Relaxed structures: Pm-3n Nb3Sn(111) on R-3m Bi2Te2S(0001)

1 cell of Nb3Sn(111) on 3 of Bi2Te2S(0001), with [1-10] along [10-10]; the film is strained by −1.4% and −1.4% in the plane and +1.5% along its normal. The learned potential PET-MAD placed the film on the substrate, for up to three pairs of terminations. DFT then relaxed up to 6 Å on each side of the interface, with the rest of the substrate held and the rest of the film rigid, and the same atoms of each slab alone.

The interface (18 Bi, 24 Nb, 9 S, 8 Sn and 18 Te atoms), relaxed in r2SCAN+rVV10:
77
Lattice="0 7.3771 0 -6.3888 -3.6886 0 0 0 56" pbc="T T F"
Te -6.383 -3.685 7.267
Te -4.253 0.003 7.267
Te -2.124 3.692 7.267
Bi -4.254 -2.454 9.039
Bi -6.384 1.235 9.039
Bi -2.124 1.235 9.039
S -6.384 -1.227 10.781
S -2.125 -1.227 10.781
S -4.254 2.462 10.781
Bi -4.259 0 12.505
Bi 0 0 12.505
Bi -2.13 3.689 12.505
Te -4.259 -2.459 14.282
Te -2.13 1.23 14.282
Te 0 4.918 14.282
Te -2.13 -1.23 17.462
Te -4.259 2.459 17.462
Te 0 2.459 17.462
Bi -4.259 0 19.239
Bi 0 0 19.239
Bi -2.13 3.689 19.239
S -4.259 -2.459 20.969
S -2.13 1.23 20.969
S 0 4.918 20.969
Bi -2.13 -1.23 22.699
Bi -4.259 2.459 22.699
Bi 0 2.459 22.699
Te -4.259 0 24.476
Te 0 0 24.476
Te -2.13 3.689 24.476
Te -4.259 -2.459 27.655
Te -2.13 1.23 27.655
Te 0 4.918 27.655
Bi -2.13 -1.23 29.433
Bi -4.259 2.459 29.433
Bi 0 2.459 29.433
S -0.002 0.014 31.047
S -4.364 0.084 31.157
S -1.975 3.726 31.221
Bi -6.371 0.43 32.76
Bi -5.469 -2.529 33.174
Bi -1.733 0.172 34.504
Te -4.1 -1.321 35.922
Te -5.337 2.576 35.873
Te -1.742 3.228 35.85
Nb -3.217 1.114 37.068
Nb -0.08 1.255 37.054
Nb -1.485 5.812 37.068
Sn -5.856 0.268 38.134
Nb -3.688 -1.63 38.715
Nb -2.195 3.038 38.686
Nb -5.287 3.098 38.689
Sn -1.597 0.266 39.398
Nb -5.861 -1.638 40.225
Nb -4.211 1.213 40.23
Nb -1.118 4.903 40.227
Sn -3.728 3.949 41.022
Nb -3.188 -0.657 41.753
Nb -1.603 2.097 41.759
Nb -0.008 6.729 41.754
Sn -5.859 0.264 42.533
Nb -5.308 -2.511 43.307
Nb -3.729 2.127 43.308
Nb -2.148 4.865 43.306
Sn -1.599 0.262 44.087
Nb -4.268 -0.635 44.893
Nb -5.875 2.09 44.889
Nb -1.044 3.021 44.892
Sn -3.727 3.953 45.511
Nb -6.348 -2.573 46.436
Nb -3.16 1.259 46.433
Nb -1.679 5.796 46.436
Sn -5.858 0.262 47.202
Nb -3.804 -1.706 47.821
Nb -5.182 3.028 47.818
Nb -2.2 3.161 47.821
Sn -1.601 0.27 48.734

The strained slab of Pm-3n Nb3Sn(111) alone (24 Nb and 8 Sn atoms), relaxed in r2SCAN+rVV10:
32
Lattice="0 7.3771 0 -6.3888 -3.6886 0 0 0 25.6" pbc="T T F"
Nb -3.094 0.925 7.093
Nb -0.269 1.22 7.093
Nb -1.425 6.003 7.096
Sn -5.856 0.258 7.582
Nb -2.183 2.929 8.449
Nb -5.38 3.124 8.446
Nb -3.621 -1.58 8.451
Sn -1.598 0.261 9.422
Nb -5.856 -1.58 9.932
Nb -4.267 1.18 9.929
Nb -1.066 4.865 9.926
Sn -3.729 3.948 10.77
Nb -3.233 -0.666 11.563
Nb -1.588 2.137 11.571
Nb -6.371 3 11.568
Sn -5.863 0.26 12.3
Nb -5.313 -2.515 13.074
Nb -3.734 2.123 13.074
Nb -2.152 4.861 13.073
Sn -1.603 0.258 13.853
Nb -4.272 -0.639 14.659
Nb -5.879 2.086 14.656
Nb -1.048 3.017 14.659
Sn -3.731 3.949 15.277
Nb -6.353 -2.577 16.203
Nb -3.165 1.255 16.2
Nb -1.683 5.792 16.202
Sn -5.863 0.258 16.969
Nb -3.808 -1.71 17.587
Nb -5.186 3.024 17.584
Nb -2.204 3.157 17.587
Sn -1.605 0.266 18.501

The interface (18 Bi, 24 Nb, 9 S, 8 Sn and 18 Te atoms), relaxed in r2SCAN+rVV10:
77
Lattice="0 7.3771 0 -6.3888 -3.6886 0 0 0 56" pbc="T T F"
Te -6.383 -3.685 7.618
Te -4.253 0.003 7.618
Te -2.124 3.692 7.618
Bi -4.254 -2.454 9.39
Bi -6.384 1.235 9.39
Bi -2.124 1.235 9.39
S -6.384 -1.227 11.132
S -2.125 -1.227 11.132
S -4.254 2.462 11.132
Bi -4.259 0 12.856
Bi 0 0 12.856
Bi -2.13 3.689 12.856
Te -4.259 -2.459 14.634
Te -2.13 1.23 14.634
Te 0 4.918 14.634
Te -2.13 -1.23 17.813
Te -4.259 2.459 17.813
Te 0 2.459 17.813
Bi -4.259 0 19.59
Bi 0 0 19.59
Bi -2.13 3.689 19.59
S -4.259 -2.459 21.32
S -2.13 1.23 21.32
S 0 4.918 21.32
Bi -2.13 -1.23 23.05
Bi -4.259 2.459 23.05
Bi 0 2.459 23.05
Te -4.259 0 24.827
Te 0 0 24.827
Te -2.13 3.689 24.827
Te -4.259 -2.459 28.007
Te -2.13 1.23 28.007
Te 0 4.918 28.007
Bi -2.13 -1.23 29.784
Bi -4.259 2.459 29.784
Bi 0 2.459 29.784
S -2.128 3.686 31.432
S -4.261 -0.003 31.583
S -0.003 0 31.609
Bi -2.113 1.234 33.236
Bi -4.27 4.903 33.235
Bi -0.019 4.938 33.233
Te -6.354 -1.264 35.053
Te -2.126 -1.169 35.055
Te -4.326 2.446 35.053
Sn -2.14 3.683 37.237
Nb -6.26 -2.016 37.85
Nb -1.538 -0.724 37.858
Nb -5.017 2.717 37.854
Sn -4.27 -0.008 38.554
Nb -2.046 1.812 39.376
Nb -3.808 4.541 39.376
Nb -0.558 4.697 39.373
Sn -0.008 7.371 40.245
Nb -5.868 -0.924 40.873
Nb -2.67 -0.931 40.868
Nb -4.266 1.837 40.87
Sn -2.138 3.684 41.674
Nb -4.791 -2.741 42.451
Nb -1.633 0.913 42.451
Nb -6.378 1.82 42.452
Sn -4.266 -0.004 43.22
Nb -3.745 2.755 43.95
Nb -0.527 2.755 43.95
Nb -2.137 5.542 43.954
Sn -0.004 7.372 44.758
Nb -4.3 -1.813 45.606
Nb -5.814 0.928 45.602
Nb -2.68 0.867 45.601
Sn -2.136 3.681 46.09
Nb -0.095 1.841 47.108
Nb -4.753 2.841 47.109
Nb -1.558 6.368 47.108
Sn -4.264 -0.002 48.016
Nb -2.22 2.033 48.424
Nb -0.663 4.434 48.422
Nb -3.52 4.589 48.42

The strained slab of Pm-3n Nb3Sn(111) alone (24 Nb and 8 Sn atoms), relaxed in r2SCAN+rVV10:
32
Lattice="0 7.3771 0 -6.3888 -3.6886 0 0 0 25.6" pbc="T T F"
Sn -2.139 3.672 7.203
Nb -6.288 -2.01 8.02
Nb -1.553 -0.771 8.036
Nb -4.987 2.721 8.024
Sn -4.274 -0.017 8.643
Nb -2.038 1.806 9.424
Nb -3.812 4.523 9.423
Nb -0.562 4.695 9.419
Sn -0.008 7.363 10.353
Nb -2.665 -0.955 10.934
Nb -5.886 -0.93 10.943
Nb -4.255 1.84 10.936
Sn -2.14 3.676 11.754
Nb -4.784 -2.749 12.529
Nb -1.64 0.911 12.53
Nb -6.381 1.802 12.532
Sn -4.268 -0.014 13.292
Nb -3.747 2.745 14.022
Nb -0.529 2.745 14.022
Nb -2.139 5.532 14.026
Sn -0.005 7.362 14.829
Nb -4.301 -1.823 15.677
Nb -5.815 0.919 15.674
Nb -2.681 0.858 15.673
Sn -2.137 3.671 16.162
Nb -0.097 1.831 17.179
Nb -4.754 2.831 17.181
Nb -1.559 6.359 17.18
Sn -4.266 -0.012 18.088
Nb -2.222 2.023 18.495
Nb -0.665 4.424 18.494
Nb -3.521 4.579 18.492
